Relaxed structures: monolayer BiOCl on Ir(111)

The learned potential PET-MAD placed the sheet on the contact. DFT then relaxed the sheet and the contact's outer planes.

The sheet on a slab of the contact (Bi14Cl14Ir64O14), relaxed in r2SCAN+rVV10:
106
Lattice="3.8515 3.8515 0 -15.4059 11.5544 0 0 0 28.7469" pbc="T T F"
Ir 0 0 6.977
Ir 1.926 1.926 6.977
Ir -0.722 2.648 6.977
Ir -3.37 3.37 6.977
Ir 1.204 4.574 6.977
Ir -1.444 5.296 6.977
Ir -4.092 6.018 6.977
Ir -6.74 6.74 6.977
Ir -9.388 7.462 6.977
Ir -2.167 7.944 6.977
Ir -4.814 8.666 6.977
Ir -7.462 9.388 6.977
Ir -10.11 10.11 6.977
Ir -12.758 10.832 6.977
Ir -8.184 12.036 6.977
Ir -10.832 12.758 6.977
Ir 0.401 1.524 9.137
Ir -2.247 2.247 9.137
Ir 2.327 3.45 9.137
Ir -0.321 4.172 9.137
Ir -2.969 4.895 9.137
Ir -5.617 5.617 9.137
Ir -8.265 6.339 9.137
Ir -1.043 6.82 9.137
Ir -3.691 7.542 9.137
Ir -6.339 8.265 9.137
Ir -8.987 8.987 9.137
Ir -11.635 9.709 9.137
Ir -7.061 10.912 9.137
Ir -9.709 11.635 9.137
Ir -12.357 12.357 9.137
Ir -10.431 14.283 9.137
Ir -1.123 1.123 11.309
Ir 0.802 3.049 11.309
Ir -1.846 3.771 11.309
Ir -4.493 4.493 11.309
Ir 0.08 5.697 11.309
Ir -2.568 6.419 11.309
Ir -5.216 7.141 11.309
Ir -7.863 7.863 11.309
Ir -10.511 8.586 11.309
Ir -3.29 9.067 11.309
Ir -5.938 9.789 11.309
Ir -8.586 10.511 11.309
Ir -11.233 11.233 11.309
Ir -13.881 11.956 11.309
Ir -9.308 13.159 11.309
Ir -11.956 13.881 11.309
Ir -0.006 0.005 13.501
Ir 1.918 1.934 13.464
Ir -0.726 2.657 13.466
Ir -3.372 3.372 13.476
Ir 1.194 4.578 13.466
Ir -1.455 5.307 13.467
Ir -4.092 6.024 13.464
Ir -6.736 6.736 13.465
Ir -9.389 7.46 13.466
Ir -2.172 7.944 13.464
Ir -4.819 8.671 13.479
Ir -7.46 9.389 13.466
Ir -10.109 10.109 13.463
Ir -12.76 10.836 13.469
Ir -8.185 12.037 13.504
Ir -10.836 12.761 13.468
Cl -0.233 0.218 16.387
Cl -7.991 11.828 16.384
Cl -4.087 4.071 16.501
Cl -0.27 4.104 16.516
Cl -7.958 7.941 16.51
Cl -4.141 7.976 16.501
Cl -11.817 11.798 16.485
Bi -2.194 2.178 17.83
Bi 1.664 2.171 17.81
Bi -6.041 6.024 17.844
Bi -2.186 6.02 17.845
Bi -9.89 9.873 17.808
Bi -6.033 9.868 17.828
Bi -9.891 13.726 17.801
O -0.257 2.163 19.084
O -2.187 4.093 19.106
O 1.672 4.091 19.084
O -7.969 6.024 19.104
O -4.114 6.022 19.11
O -0.259 6.021 19.106
O -2.188 7.948 19.11
O -9.899 7.953 19.082
O -6.04 7.952 19.104
O -11.817 9.87 19.071
O -7.97 9.882 19.082
O -13.746 11.799 19.072
O -9.887 11.8 19.071
O -11.816 13.729 19.072
Bi -0.257 0.239 20.349
Bi -11.816 11.799 20.333
Bi -7.97 11.805 20.348
Bi -4.112 4.096 20.375
Bi -0.251 4.086 20.358
Bi -4.115 7.95 20.374
Bi -7.976 7.959 20.357
Cl -2.18 2.163 21.745
Cl 1.672 2.162 21.738
Cl -9.899 9.882 21.737
Cl -6.047 9.882 21.744
Cl -9.89 13.725 21.728
Cl -6.046 6.029 21.754
Cl -2.182 6.016 21.755

The sheet on a slab of the contact (Bi14Cl14Ir80O14), relaxed in r2SCAN+rVV10:
122
Lattice="3.8515 3.8515 0 -15.4059 11.5544 0 0 0 30.9654" pbc="T T F"
Ir -1.123 1.123 7.028
Ir 0.802 3.049 7.028
Ir -1.846 3.771 7.028
Ir -4.493 4.493 7.028
Ir 0.08 5.697 7.028
Ir -2.568 6.419 7.028
Ir -5.216 7.141 7.028
Ir -7.863 7.863 7.028
Ir -10.511 8.586 7.028
Ir -3.29 9.067 7.028
Ir -5.938 9.789 7.028
Ir -8.586 10.511 7.028
Ir -11.233 11.233 7.028
Ir -13.881 11.956 7.028
Ir -9.308 13.159 7.028
Ir -11.956 13.881 7.028
Ir 0 0 9.18
Ir 1.926 1.926 9.18
Ir -0.722 2.648 9.18
Ir -3.37 3.37 9.18
Ir 1.204 4.574 9.18
Ir -1.444 5.296 9.18
Ir -4.092 6.018 9.18
Ir -6.74 6.74 9.18
Ir -9.388 7.462 9.18
Ir -2.167 7.944 9.18
Ir -4.814 8.666 9.18
Ir -7.462 9.388 9.18
Ir -10.11 10.11 9.18
Ir -12.758 10.832 9.18
Ir -8.184 12.036 9.18
Ir -10.832 12.758 9.18
Ir 0.401 1.524 11.382
Ir -2.247 2.247 11.382
Ir 2.327 3.45 11.382
Ir -0.321 4.172 11.382
Ir -2.969 4.895 11.382
Ir -5.617 5.617 11.382
Ir -8.265 6.339 11.382
Ir -1.043 6.82 11.382
Ir -3.691 7.542 11.382
Ir -6.339 8.265 11.382
Ir -8.987 8.987 11.382
Ir -11.635 9.709 11.382
Ir -7.061 10.912 11.382
Ir -9.709 11.635 11.382
Ir -12.357 12.357 11.382
Ir -10.431 14.283 11.382
Ir -1.123 1.123 13.579
Ir 0.802 3.049 13.579
Ir -1.846 3.771 13.579
Ir -4.493 4.493 13.579
Ir 0.08 5.697 13.579
Ir -2.568 6.419 13.579
Ir -5.216 7.141 13.579
Ir -7.863 7.863 13.579
Ir -10.511 8.586 13.579
Ir -3.29 9.067 13.579
Ir -5.938 9.789 13.579
Ir -8.586 10.511 13.579
Ir -11.233 11.233 13.579
Ir -13.881 11.956 13.579
Ir -9.308 13.159 13.579
Ir -11.956 13.881 13.579
Ir -0.004 0.002 15.729
Ir 1.924 1.929 15.729
Ir -3.383 3.378 15.725
Ir 1.192 4.584 15.722
Ir -1.452 5.308 15.726
Ir -4.1 6.025 15.742
Ir -6.749 6.743 15.723
Ir -9.396 7.47 15.742
Ir -2.184 7.961 15.727
Ir -4.817 8.675 15.723
Ir -7.459 9.384 15.725
Ir -10.11 10.107 15.726
Ir -8.182 12.036 15.725
Ir -10.83 12.755 15.722
Ir -0.733 2.658 15.79
Ir -12.757 10.83 15.789
Cl -0.911 2.828 18.483
Cl -12.557 10.622 18.497
Cl -4.769 6.684 18.675
Cl -0.967 6.731 18.698
Cl -8.693 6.757 18.687
Cl -8.649 10.562 18.698
Cl -12.512 14.424 18.654
Bi -14.435 12.499 19.948
Bi -2.893 4.807 19.989
Bi 0.969 4.796 19.956
Bi -10.574 8.637 19.993
Bi -2.88 8.646 20.009
Bi -6.736 8.65 20.012
Bi -10.583 12.498 19.959
O -0.956 0.951 21.217
O -2.868 2.862 21.234
O 0.963 2.87 21.217
O -0.948 4.783 21.234
O -10.598 10.582 21.238
O -12.511 12.493 21.218
O -8.667 12.512 21.238
O -10.579 14.426 21.218
O -4.802 4.795 21.269
O -6.733 6.721 21.278
O -2.88 6.716 21.269
O -8.665 8.65 21.273
O -4.807 8.647 21.278
O -6.735 10.579 21.272
Bi -0.949 2.863 22.501
Bi -8.66 6.722 22.541
Bi -4.806 6.72 22.541
Bi -0.94 6.706 22.513
Bi -12.518 10.581 22.503
Bi -8.675 10.589 22.518
Bi -12.511 14.426 22.478
Cl -2.868 4.782 23.901
Cl 0.983 4.783 23.89
Cl -2.87 8.636 23.918
Cl -10.598 8.661 23.905
Cl -6.744 8.658 23.919
Cl -14.437 12.5 23.877
Cl -10.6 12.514 23.892
